Relaxed structures from a DFT study of gaseous BiCl3; name: bismuth trichloride

They can include metastable forms and fragments. An ion may have rearranged or come apart. Learned potentials proposed many of the starting structures.

The neutral form of BiCl3 (1 Bi and 3 Cl atoms, singlet), relaxed in ωB97X-D3(BJ):
4
pbc="F F F"
Bi -0.243 -0.864 -0.057
Cl -1.559 0.668 1.249
Cl -0.101 0.474 -2.05
Cl 1.903 -0.278 0.857

The cation of BiCl3 (1 Bi and 3 Cl atoms, charge +1, doublet), relaxed in ωB97X-D3(BJ):
4
pbc="F F F"
Bi -0.436 -1.047 0.051
Cl -1.69 0.5 1.272
Cl 0.335 0.529 -1.72
Cl 1.791 0.019 0.397

The anion of BiCl3 (1 Bi and 3 Cl atoms, charge -1, doublet), relaxed in ωB97X-D3(BJ):
4
pbc="F F F"
Bi -0.351 0.034 -0.167
Cl -1.878 0.285 1.998
Cl 0.347 -0.119 -2.732
Cl 1.882 -0.201 0.901
